Relaxed structures: amorphous SiO2/HfO2 with an oxide layer of 50% Eu and 50% Ta

Each slab has the added oxide between SiO2 below and HfO2 above. Learned potentials melted, quenched and relaxed it. DFT then relaxed only its middle, for up to 12 steps.

A slab (Eu4Hf24O112Si24Ta4), relaxed in r2SCAN:
168
Lattice="10.5 0 0 0 10.5 0 0 0 29" pbc="T T F"
O 4.412 6.795 5.037
O 7.144 5.593 5.138
O 6.762 8.245 5.176
O 9.366 8.758 5.185
O 7.743 0.365 5.37
O 1.712 7.989 5.367
O 9.973 4.476 5.619
O 1.966 5.513 5.572
Si 6.051 6.814 5.551
Si 2.872 6.86 5.757
Si 7.913 9.271 5.765
O 7.751 3.126 5.915
Si 8.308 4.665 5.941
O 5.55 1.588 6.046
Si 0.274 8.526 6.005
Si 7.18 1.645 6.245
Si 0.908 4.649 6.478
O 0.64 10.018 6.496
O 3.124 0.401 6.597
O 1.903 3.441 7.001
Si 4.538 0.977 7.164
O 5.881 6.712 7.163
O 10.245 7.582 7.204
O 8.402 5.485 7.339
O 3.268 7.054 7.335
O 7.734 9.245 7.414
Si 1.796 0.036 7.467
O 4.245 4.676 7.539
O 7.498 1.3 7.824
O 0.429 5.288 7.911
Si 4.544 6.226 7.921
Si 3.195 3.532 8.013
Si 9.655 6.299 7.989
O 5.365 10.351 8.014
O 4.045 2.17 8.122
O 1.057 1.199 8.361
Si 6.973 10.341 8.372
O 2.264 9.379 8.512
O 2.731 3.893 9.518
O 4.623 6.367 9.522
O 9.366 6.611 9.523
O 7.262 10.23 9.929
Si 0.771 1.116 9.99
Si 2.467 9.299 10.093
O 9.809 0.472 10.275
O 6.98 6.603 10.473
O 4.021 9.203 10.561
O 1.936 0.224 10.655
O 1.048 2.5 10.842
Si 8.509 6.977 10.83
O 1.541 8.154 10.751
Si 5.476 6.233 10.891
Si 8.554 10.136 10.925
Si 2.505 3.241 10.969
O 8.769 8.55 11.107
O 3.924 2.445 11.474
O 5.328 4.768 11.591
O 4.995 7.282 12.014
O 8.884 6.125 12.137
Si 4.293 8.731 12.098
O 2.736 4.326 12.205
O 8.16 0.35 12.316
Si 4.311 3.793 12.418
Si 1.37 8.195 12.398
O 2.888 8.661 12.871
O 0.381 9.366 12.894
O 1.04 6.771 12.979
O 5.128 9.7 13.066
Eu 6.197 1.05 13.404
O 8.265 3.912 13.457
Si 8.51 5.558 13.601
O 5.028 3.326 13.807
Eu 9.864 0.389 13.909
O 6.982 6.074 14.008
O 3.821 6.044 14.478
O 7.903 1.574 14.682
O 9.576 5.806 14.748
O 10.185 2.596 14.757
Si 8.588 3.028 14.771
O 2.615 3.154 14.983
Eu 1.318 6.259 15.004
Ta 5.476 5.907 15.144
O 6.823 9.685 15.085
O 4.821 1.047 15.33
O 2.306 8.466 15.36
Eu 4.42 9.345 15.448
O 1.276 0.656 15.517
Hf 4.287 2.769 15.951
O 9.619 9.928 15.98
Ta 1.229 2.541 16.096
O 8.12 3.743 16.14
O 5.526 7.417 16.241
O 0.747 4.418 16.39
O 5.347 4.466 16.379
Ta 1.183 9.419 16.506
Ta 7.812 10.02 16.593
O 0.383 7.631 16.66
Hf 9.535 4.242 17.374
O 2.85 9.879 17.428
O 7.392 1.095 17.455
O 2.681 2.457 17.464
O 5.566 9.626 17.535
O 10.464 2.366 17.687
O 5.122 2.569 18.008
O 7.879 8.785 18.085
O 6.981 5.914 18.2
O 9.455 5.99 18.201
O 4.545 6.135 18.368
Hf 5.812 7.728 18.38
O 1.852 5.978 18.493
O 0.726 9.315 18.478
Hf 5.73 0.753 18.637
Hf 5.565 4.45 18.605
Hf 0.375 7.283 18.648
O 9.006 3.84 19.345
O 4.054 8.21 19.437
Hf 2.56 9.644 19.449
O 3.913 0.704 19.581
Hf 2.898 2.51 19.564
O 9.294 0.508 19.709
Hf 10.176 2.231 19.721
O 3.872 4.238 19.806
Hf 8.167 5.838 19.812
Hf 3.187 6.279 19.823
Hf 8.412 9.35 20.044
O 1.463 0.91 20.105
O 1.275 3.589 20.081
O 9.364 7.576 20.066
O 6.735 0.241 20.187
O 6.666 4.378 20.23
O 6.796 7.606 20.187
O 1.702 7.758 20.255
O 5.077 2.382 21.826
O 10.331 2.381 21.802
O 5.076 5.881 21.825
O 10.33 5.88 21.802
O 5.076 9.381 21.826
O 10.329 9.38 21.802
O 2.359 2.374 22.011
O 7.604 2.384 22.01
O 2.358 5.876 22.009
O 7.603 5.881 22.01
O 2.359 9.377 22.012
O 7.601 9.382 22.012
Hf 1.245 0.626 22.29
Hf 6.489 0.632 22.307
Hf 1.244 4.125 22.287
Hf 6.489 4.131 22.308
Hf 1.244 7.627 22.287
Hf 6.489 7.63 22.307
Hf 3.824 2.375 23.409
Hf 9.081 2.381 23.39
Hf 3.823 5.875 23.407
Hf 9.081 5.879 23.389
Hf 3.824 9.375 23.409
Hf 9.08 9.38 23.39
O 2.676 0.625 23.83
O 5.119 0.629 23.782
O 7.933 0.633 23.825
O 10.372 0.63 23.758
O 2.676 4.126 23.825
O 5.12 4.129 23.783
O 7.935 4.132 23.826
O 10.375 4.127 23.758
O 2.676 7.625 23.825
O 5.12 7.627 23.782
O 7.934 7.63 23.824
O 10.373 7.631 23.756

A slab (Eu4Hf24O112Si24Ta4), relaxed in r2SCAN:
168
Lattice="10.5 0 0 0 10.5 0 0 0 30" pbc="T T F"
O 4.008 6.889 5.45
O 0.987 2.714 5.588
O 1.86 5.415 5.576
O 1.375 8.033 5.634
O 0.278 0.039 5.781
O 5.607 4.732 5.82
O 6.736 7.254 5.835
Si 2.464 6.873 6.047
O 9.162 8.438 5.988
Si 5.41 6.345 6.144
O 5.872 1.86 6.171
Si 0.933 4.253 6.21
O 9.908 4.815 6.315
Si 0.179 8.973 6.287
Si 1.073 1.298 6.44
O 6.916 9.828 6.434
Si 6.163 3.413 6.638
Si 7.649 8.38 6.626
O 2.594 0.757 6.661
O 7.766 3.491 6.656
Si 6.219 0.589 7.168
Si 8.824 4.387 7.456
O 1.383 4.031 7.739
O 5.21 6.527 7.743
O 2.664 7.051 7.667
O 4.829 0.07 7.864
O 0.377 8.959 7.886
O 0.527 1.597 7.97
Si 3.307 0.58 8.116
O 5.564 3.476 8.138
O 8.032 5.595 8.136
O 7.77 8.082 8.236
O 7.292 1.156 8.28
Si 3.836 6.4 8.594
O 3.392 2.081 8.738
Si 0.557 3.048 8.718
O 9.531 3.603 8.696
O 3.46 4.846 8.716
Si 4.21 3.451 9.002
O 2.446 10.055 9.078
Si 7.98 6.814 9.175
Si 1.115 9.18 9.296
O 4.158 7.191 9.956
O 1.367 7.689 9.966
O 9.349 6.917 10.069
O 1.037 3.122 10.288
O 6.813 6.585 10.264
O 4.638 3.343 10.545
O 0.228 9.875 10.536
Si 0.237 6.948 10.858
Si 5.409 6.924 10.948
O 0.625 5.515 11.454
Si 1.101 3.96 11.685
Si 4.264 4.205 11.81
O 4.958 5.636 11.805
O 5.594 8.138 11.99
O 2.669 4.214 12.101
Si 0.177 9.549 12.12
O 0.222 7.876 12.278
O 9.314 10.029 12.864
O 1.488 10.081 12.921
O 0.332 3.375 12.971
O 4.923 3.447 13.066
O 3.766 7.035 13.803
Ta 5.229 8.163 13.856
O 4.179 9.767 13.938
O 6.776 9.703 13.976
Eu 1.63 6.883 14.239
Si 8.336 10.138 14.161
O 6.922 6.942 14.269
O 3.461 1.707 14.357
Si 4.13 3.153 14.405
Ta 2.297 0.109 14.599
O 8.257 1.169 14.696
Eu 9.912 2.663 14.852
O 9.918 6.284 14.984
O 3.257 4.341 15.052
O 0.868 1.069 15.195
Eu 5.543 0.51 15.332
O 1.876 8.808 15.341
O 5.475 2.877 15.372
O 8.856 9.127 15.366
Ta 8.15 6.303 15.459
O 7.863 4.339 15.616
O 5.101 8.297 15.951
Si 6.462 3.804 16.302
O 3.448 0.013 16.386
O 2.665 6.652 16.447
O 5.626 5.184 16.586
Hf 3.371 8.584 16.809
Hf 3.564 4.967 16.922
O 10.462 3.255 17.006
O 7.893 7.215 17.107
O 6.716 10.382 17.22
Hf 8.442 9.334 17.267
O 2.69 3.247 17.431
O 6.619 2.78 17.528
O 9.768 0.147 17.821
Ta 1.099 3.43 18.404
O 2.178 5.343 18.581
O 1.975 8.569 18.614
O 4.603 8.746 18.641
Eu 6.185 6.774 18.746
O 9.903 8.241 18.728
O 4.676 4.835 18.86
O 7.334 4.796 18.927
O 1.388 1.571 19.029
O 4.685 1.562 19.068
O 10.29 5.008 19.053
Hf 0.655 10.193 19.117
Hf 5.919 10.409 19.086
Hf 0.84 6.779 19.18
O 7.337 8.934 19.203
Hf 6.006 3.294 19.355
O 7.436 1.124 19.957
Hf 8.701 4.992 20.335
Hf 3.116 1.694 20.377
O 2.128 3.484 20.388
Hf 3.366 5.115 20.407
Hf 8.768 8.352 20.439
Hf 3.453 8.575 20.365
O 7.618 6.714 20.485
O 2.34 10.3 20.509
O 2.203 6.875 20.61
O 9.696 2.952 20.685
O 4.718 6.812 20.754
O 10.087 6.776 20.846
O 9.977 10.095 20.771
Si 8.328 2.065 20.92
O 4.603 3.317 20.901
O 4.93 10.06 20.866
O 7.322 3.369 20.991
O 3.548 1.513 22.481
O 8.798 1.516 22.47
O 3.548 5.012 22.481
O 8.802 5.018 22.467
O 3.544 8.52 22.482
O 8.798 8.527 22.467
O 0.83 1.518 22.673
O 6.076 1.514 22.675
O 0.83 5.015 22.669
O 6.076 5.018 22.668
O 0.827 8.519 22.674
O 6.074 8.518 22.669
Hf 4.963 3.265 22.962
Hf 10.215 3.265 22.952
Hf 4.962 6.766 22.962
Hf 10.217 6.767 22.951
Hf 4.959 10.266 22.965
Hf 10.213 10.269 22.955
Hf 2.3 1.514 24.067
Hf 7.553 1.515 24.058
Hf 2.299 5.012 24.065
Hf 7.552 5.018 24.052
Hf 2.298 8.516 24.068
Hf 7.551 8.518 24.053
O 3.596 3.262 24.438
O 8.847 3.268 24.423
O 3.597 6.765 24.438
O 8.849 6.77 24.42
O 3.595 10.265 24.443
O 8.847 10.269 24.43
O 1.151 3.266 24.488
O 6.407 3.27 24.483
O 1.154 6.764 24.483
O 6.408 6.768 24.481
O 1.152 10.267 24.488
O 6.406 10.264 24.486

A slab (Eu4Hf24O112Si24Ta4), relaxed in r2SCAN:
168
Lattice="10.5 0 0 0 10.5 0 0 0 30" pbc="T T F"
O 7.545 0.778 5.433
O 10.329 0.141 5.549
O 1.851 8.677 5.661
O 4.796 1.503 5.777
O 2.276 0.732 5.927
O 6.737 3.185 5.945
O 2.401 5.958 5.879
Si 8.825 0.057 6.162
Si 6.364 1.635 6.19
O 4.416 7.71 6.162
O 8.548 8.969 6.157
Si 2.773 7.508 6.315
Si 1.202 10.078 6.255
O 2.776 3.269 6.437
O 6.147 5.694 6.357
Si 3.366 1.736 6.544
Si 2.027 4.667 6.847
O 0.393 4.509 6.893
Si 6.69 4.343 7.058
O 9.346 6.672 7.098
Si 5.548 6.995 7.119
Si 8.456 7.984 7.423
O 8.212 4.478 7.601
O 6.854 7.806 7.631
O 8.913 0.657 7.694
Si 9.656 5.201 7.709
O 6.475 1.238 7.773
O 0.888 9.844 7.845
O 2.497 7.604 7.914
O 3.584 1.217 8.06
O 5.593 3.934 8.2
O 2.55 5.073 8.335
O 4.798 6.534 8.479
O 9.142 8.653 8.727
Si 7.773 1.135 8.756
Si 3.217 6.475 8.825
Si 0.05 9.358 9.147
O 10.115 5.268 9.256
O 7.69 2.615 9.426
Si 3.788 1.322 9.63
Si 6.177 3.316 9.686
O 1.026 8.385 9.918
O 7.542 0.105 9.964
O 2.472 2.121 10.1
O 5.123 2.111 10.066
O 3.686 10.361 10.341
O 10.057 10.393 10.344
O 2.928 6.671 10.382
Si 0.122 5.104 10.805
O 1.539 4.346 10.936
O 6.345 4.312 10.911
Si 8.649 0.107 11.144
Si 1.726 7.528 11.051
Si 2.027 2.898 11.405
O 0.51 6.529 11.543
O 9.523 4.203 11.688
Si 3.717 9.657 11.795
O 8.715 1.531 11.944
O 5.215 9.097 11.93
O 0.727 2.192 12.04
O 2.547 8.533 12.031
O 7.984 9.589 12.245
Si 9.753 2.694 12.436
O 6.965 7.185 12.427
O 3.226 2.864 12.516
Si 6.591 8.698 12.686
Eu 7.081 5.135 12.839
O 3.348 0.232 12.976
O 0.086 10.252 13.449
Si 3.409 1.724 13.658
O 9.539 2.87 14.001
O 6.447 9.214 14.21
O 5.628 5.21 14.539
O 2.032 1.703 14.58
O 8.602 5.507 14.638
Eu 8.598 10.214 14.556
O 4.536 1.852 14.772
O 1.555 8.372 14.801
Ta 1.299 10.351 14.809
O 1.68 5.387 15.406
O 8.493 8.172 15.494
Eu 10.367 4.01 15.687
Si 8.457 6.6 15.81
Ta 2.171 7.065 15.963
O 10.492 0.186 16.082
O 2.952 10.309 16.089
O 7.02 3.347 16.245
O 7.322 0.299 16.293
Ta 5.717 4.631 16.291
Eu 6.256 8.859 16.424
Hf 3.475 1.917 16.574
O 4.029 3.849 16.565
O 3.869 7.732 16.554
O 6.971 6.44 16.663
O 9.7 6.104 16.785
O 1.456 2.327 17.035
O 9.367 2.619 17.23
Hf 7.441 1.822 17.552
O 1.335 7.599 17.552
O 5.406 1.725 17.785
Hf 2.979 9.355 17.881
Ta 0.132 1.352 18.046
O 3.203 0.858 18.332
O 5.733 4.946 18.315
O 7.65 8.456 18.29
O 4.929 9.491 18.545
O 1.073 10.126 18.545
O 8.817 0.506 18.589
O 1.289 4.939 18.57
Hf 10.434 6.338 18.646
Hf 6.866 6.686 18.949
O 8.535 5.56 18.964
O 7.383 2.686 19.483
Hf 4.668 1.226 19.607
O 0.44 2.362 19.633
O 4.902 6.8 19.631
O 2.812 8.368 19.749
O 3.732 3.034 19.89
O 10.101 7.92 19.877
Hf 8.214 9.54 19.997
Hf 4.787 4.78 20.099
Hf 1.588 3.925 20.21
Hf 8.386 4.083 20.3
Hf 1.046 9.184 20.311
Hf 4.852 8.671 20.389
O 6.848 8.013 20.548
O 6.444 0.084 20.559
O 10.301 4.986 20.683
O 3.464 0.071 20.793
O 6.725 5.186 20.752
O 3.006 5.337 20.8
O 10.026 10.397 20.817
O 1.406 4.058 22.378
O 4.907 4.058 22.375
O 8.41 4.06 22.373
O 1.399 9.309 22.37
O 4.908 9.308 22.37
O 8.418 9.31 22.37
O 1.406 1.337 22.564
O 4.907 1.333 22.566
O 8.409 1.336 22.561
O 1.405 6.584 22.566
O 4.906 6.583 22.567
O 8.407 6.586 22.562
Hf 3.155 0.222 22.853
Hf 6.66 0.221 22.852
Hf 10.157 0.217 22.855
Hf 3.154 5.469 22.86
Hf 6.657 5.47 22.857
Hf 10.155 5.467 22.858
Hf 1.406 2.803 23.959
Hf 4.908 2.805 23.957
Hf 8.409 2.803 23.955
Hf 1.404 8.056 23.954
Hf 4.907 8.056 23.953
Hf 8.409 8.056 23.953
O 3.157 4.098 24.333
O 6.659 4.098 24.328
O 10.153 4.095 24.331
O 3.153 9.349 24.321
O 6.66 9.348 24.322
O 10.158 9.347 24.333
O 3.157 1.657 24.381
O 6.658 1.656 24.38
O 10.157 1.652 24.383
O 3.155 6.909 24.382
O 6.657 6.908 24.38
O 10.154 6.904 24.382

A slab (Eu4Hf24O112Si24Ta4), relaxed in r2SCAN:
168
Lattice="10.5 0 0 0 10.5 0 0 0 30" pbc="T T F"
O 3.939 5.173 5.505
O 6.318 6.711 5.482
O 1.421 1.264 5.736
O 8.316 8.392 5.661
O 9.181 1.003 5.802
O 1.202 4.577 5.801
O 3.978 0.631 5.937
O 0.269 9.429 5.937
O 8.992 4.563 5.999
O 10.44 6.802 6.008
O 5.67 9.144 5.969
O 6.534 1.057 6.161
Si 5.37 5.598 6.174
Si 6.825 8.054 6.243
Si 0.126 0.5 6.32
O 6.305 4.277 6.33
Si 2.709 4.539 6.393
Si 9.786 8.22 6.367
Si 10.389 5.257 6.481
Si 5.329 0.082 6.611
Si 2.78 1.459 6.605
O 3.137 3.019 6.69
Si 7.97 1.132 6.884
Si 7.769 4.099 6.989
O 8.038 2.604 7.519
O 4.993 6.322 7.574
O 2.613 5.385 7.777
O 0.086 0.824 7.932
O 7.034 8.044 7.872
O 9.595 8.329 7.982
O 8.042 10.459 7.996
O 2.591 0.856 8.106
O 10.423 5.112 8.116
O 5.168 0.045 8.234
O 7.86 4.992 8.338
Si 3.793 6.082 8.618
Si 8.206 8.943 8.561
Si 1.27 0.757 9.033
Si 9.235 4.966 9.208
O 3.001 7.446 9.158
O 1.171 9.64 9.373
Si 4.821 0.024 9.8
O 4.436 5.424 9.968
Si 2.345 8.694 9.972
O 9.39 3.604 10.107
O 8.295 9.136 10.148
O 3.479 9.804 10.196
O 4.735 1.574 10.289
O 1.348 1.728 10.282
O 9.178 6.18 10.29
O 7.279 1.256 10.568
O 5.879 9.696 10.733
O 6.251 3.719 10.836
Si 7.402 10.176 11.022
Si 6.003 2.141 11.116
Si 5.511 5.142 11.149
O 6.74 6.194 11.296
O 1.815 8.337 11.465
Si 9.452 3.356 11.712
Si 8.334 6.197 11.69
Si 1.412 1.803 11.925
O 0.467 3.111 12.185
O 0.81 0.298 12.371
O 8.689 4.683 12.382
O 8.618 2.22 12.499
O 7.934 10.091 12.524
O 4.818 5.004 12.628
O 5.747 2.025 12.717
O 2.777 2.057 12.671
Si 1.658 9.405 12.691
O 8.748 7.217 12.807
O 3.113 9.78 13.323
Eu 7.215 3.412 13.846
O 1.01 8.569 13.902
Ta 8.713 0.608 13.984
Eu 4.105 1.11 14.043
Si 4.762 5.689 14.134
O 4.521 7.246 14.102
O 10.081 1.805 14.662
Eu 9.636 7.666 14.73
O 7.275 1.372 14.815
O 6.251 5.284 14.75
O 3.61 4.996 15.095
Eu 2.995 8.31 15.14
O 9.01 9.673 15.083
O 8.387 3.829 15.898
O 3.517 2.217 15.997
O 3.795 10.174 16.002
O 1.059 7.285 16.156
Hf 10.055 2.589 16.438
O 8.415 6.815 16.49
Hf 7.116 5.242 16.623
Hf 3.13 3.993 16.725
O 1.008 3.886 17.038
O 0.41 0.936 17.143
O 5.493 4.069 17.135
O 5.746 6.796 17.216
Hf 3.75 0.834 17.58
O 3.082 7.828 17.795
O 10.022 8.721 17.924
Ta 1.181 7.6 17.971
O 5.642 1.447 18.165
O 3.49 5.307 18.314
O 9.391 2.723 18.442
Hf 8.546 7.382 18.447
O 8.361 0.472 18.487
O 3.44 2.709 18.501
O 8.147 5.324 18.563
Ta 4.597 6.791 18.647
O 4.601 9.701 18.727
Hf 0.12 0.011 18.805
O 0.213 6.251 18.768
O 7.011 8.544 18.776
Ta 6.595 10.398 18.949
Hf 5.263 3.572 19.043
O 2.19 0.622 19.106
Hf 10.437 4.294 19.055
O 1.364 8.875 19.503
O 5.774 5.572 19.631
O 6.957 3.331 20.038
O 1.353 3.564 20.032
Hf 8.439 1.964 20.166
Hf 3.234 9.363 20.189
O 8.597 7.004 20.444
Hf 2.716 2.259 20.476
O 4.188 7.614 20.457
O 6.974 0.557 20.595
O 9.958 0.67 20.594
Hf 7.565 5.321 20.614
O 4.168 3.605 20.743
O 9.273 3.964 20.723
O 3.967 0.557 20.84
O 0.716 2.121 22.34
O 5.967 2.122 22.342
O 0.717 5.631 22.337
O 5.967 5.627 22.341
O 0.718 9.128 22.339
O 5.967 9.128 22.341
O 3.439 2.131 22.535
O 8.689 2.132 22.535
O 3.44 5.631 22.536
O 8.688 5.631 22.534
O 3.439 9.13 22.534
O 8.691 9.129 22.535
Hf 4.555 0.38 22.824
Hf 9.805 0.381 22.823
Hf 4.554 3.881 22.828
Hf 9.802 3.882 22.824
Hf 4.554 7.382 22.825
Hf 9.805 7.381 22.822
Hf 1.969 2.128 23.924
Hf 7.219 2.128 23.926
Hf 1.968 5.63 23.924
Hf 7.219 5.63 23.926
Hf 1.969 9.129 23.924
Hf 7.221 9.129 23.925
O 0.675 0.38 24.296
O 3.116 0.38 24.348
O 5.927 0.381 24.297
O 8.367 0.379 24.348
O 0.676 3.882 24.294
O 5.926 3.88 24.299
O 0.675 7.382 24.296
O 3.116 7.38 24.349
O 5.926 7.384 24.297
O 8.368 7.378 24.35
O 3.116 3.88 24.352
O 8.367 3.881 24.351

A slab (Eu4Hf24O112Si24Ta4), relaxed in r2SCAN:
168
Lattice="10.5 0 0 0 10.5 0 0 0 30" pbc="T T F"
O 1.486 5.811 5.369
O 2.027 2.975 5.625
O 1.448 0.438 5.662
O 0.643 8.482 5.725
O 9.312 0.175 6.043
O 3.98 1.221 6.04
O 10.128 4.132 6.122
Si 1.259 4.335 6.082
O 6.756 0.891 6.206
Si 1.515 7.2 6.278
O 5.111 9.277 6.286
Si 0.287 9.986 6.285
Si 2.407 1.551 6.359
O 3.102 7.544 6.492
Si 5.26 0.381 6.611
Si 8.188 0.898 7.018
Si 4.492 8.036 7.17
O 8.543 2.497 7.344
O 7.865 5.227 7.298
Si 9.067 4.085 7.377
O 5.612 6.841 7.365
O 1.867 4.511 7.585
O 0.76 6.857 7.684
O 0.387 9.993 7.908
O 2.063 1.444 7.989
O 5.217 0.581 8.211
Si 6.961 6.324 8.164
O 8.077 10.421 8.363
Si 0.943 5.465 8.505
O 10.018 4.666 8.628
O 7.754 7.709 8.597
O 4.125 8.691 8.626
Si 0.948 0.635 8.909
O 10.176 1.591 9.304
Si 7.727 9.166 9.338
Si 4.861 9.972 9.32
O 6.5 5.408 9.441
O 6.253 9.423 9.939
O 8.161 3.392 10.026
O 1.527 5.942 9.951
O 1.456 0.007 10.304
O 3.996 0.044 10.517
Si 9.38 2.389 10.478
Si 6.963 4.361 10.595
O 8.726 9.082 10.592
O 2.753 8.246 10.898
Si 1.686 7.049 11.139
Si 2.684 9.847 11.139
O 0.104 3.193 11.195
O 5.761 3.437 11.182
O 0.34 7.884 11.419
O 8.634 1.411 11.559
O 7.461 5.308 11.812
Si 9.501 8.618 11.918
O 2.128 6.287 12.479
O 3.841 2.049 12.579
Si 4.98 3.22 12.601
O 2.693 10.191 12.722
Si 0.156 3.525 12.779
O 8.772 7.43 12.778
O 4.144 4.585 12.867
O 9.748 4.853 12.942
O 9.727 9.94 12.86
Si 8.455 5.819 12.952
Si 9.058 0.956 13.073
O 1.614 3.875 13.37
Si 2.708 5.101 13.412
O 10.095 2.174 13.508
Si 3.448 0.847 13.61
O 6.039 2.876 13.793
O 7.95 0.804 14.247
O 4.799 0.454 14.391
O 7.877 5.806 14.455
O 2.346 1.212 14.767
O 2.917 5.675 14.889
Ta 5.976 1.729 15.384
O 0.011 6.078 15.352
O 7.311 8.241 15.649
Ta 8.853 6.984 15.677
O 3.972 8.286 15.705
O 9.931 8.582 15.833
Eu 1.713 7.66 15.88
O 10.297 1.361 16.07
O 4.69 2.765 16.16
Eu 8.564 10.427 16.243
Ta 1.538 1.156 16.478
Ta 5.585 8.449 16.507
O 6.195 10.335 16.48
O 7.321 2.208 16.687
Eu 4.06 4.881 16.68
Eu 0.047 4.4 16.882
O 5.728 6.487 17.007
O 1.878 9.833 16.959
O 1.906 2.967 17.072
O 1.99 5.982 17.239
O 8.644 6.057 17.281
O 9.037 3.733 18.49
O 5.781 8.455 18.501
O 8.578 0.708 18.638
O 0.81 1.083 18.636
O 6.325 4.48 18.683
Hf 7.052 6.416 18.679
O 0.683 7.967 18.737
O 3.243 1.024 18.846
Hf 7.278 2.672 18.8
O 3.174 8.029 18.833
O 8.282 8.181 18.817
O 6.053 0.992 18.888
O 3.476 4.455 18.853
O 0.879 4.522 18.974
Hf 1.916 9.733 19.073
Hf 2.026 2.757 19.224
Hf 1.907 6.339 19.236
Hf 7.128 9.848 19.315
Hf 9.849 1.012 20.248
O 5.708 6.426 20.219
Hf 9.766 7.964 20.232
Hf 4.623 1.071 20.326
Hf 9.791 4.417 20.286
Hf 4.807 4.532 20.326
Hf 4.506 8.083 20.325
O 5.772 2.799 20.45
O 8.393 6.08 20.422
O 0.405 9.761 20.432
O 0.508 2.679 20.593
O 0.385 6.276 20.602
O 8.421 2.662 20.682
O 5.687 9.74 20.71
O 3.277 2.763 20.803
O 3.245 6.274 20.791
O 3.152 9.746 20.752
O 8.445 9.789 20.825
O 4.337 0.987 22.409
O 9.584 0.996 22.397
O 4.341 4.489 22.407
O 9.585 4.494 22.401
O 4.341 7.981 22.412
O 9.588 7.991 22.401
O 1.81 0.982 22.593
O 7.056 0.997 22.601
O 1.81 4.481 22.595
O 7.058 4.499 22.606
O 1.814 7.98 22.6
O 7.059 7.993 22.604
Hf 2.926 2.733 22.886
Hf 8.172 2.746 22.886
Hf 2.928 6.23 22.89
Hf 8.174 6.245 22.89
Hf 2.927 9.733 22.891
Hf 8.171 9.746 22.884
Hf 0.337 0.984 23.981
Hf 5.588 0.992 23.994
Hf 0.338 4.482 23.984
Hf 5.587 4.492 23.997
Hf 0.339 7.982 23.985
Hf 5.59 7.989 23.999
O 1.486 2.73 24.408
O 4.294 2.741 24.363
O 6.737 2.743 24.416
O 9.544 2.742 24.357
O 1.483 6.229 24.409
O 4.291 6.233 24.372
O 6.736 6.245 24.422
O 9.542 6.24 24.363
O 1.482 9.732 24.408
O 4.29 9.739 24.37
O 6.733 9.743 24.414
O 9.541 9.745 24.355
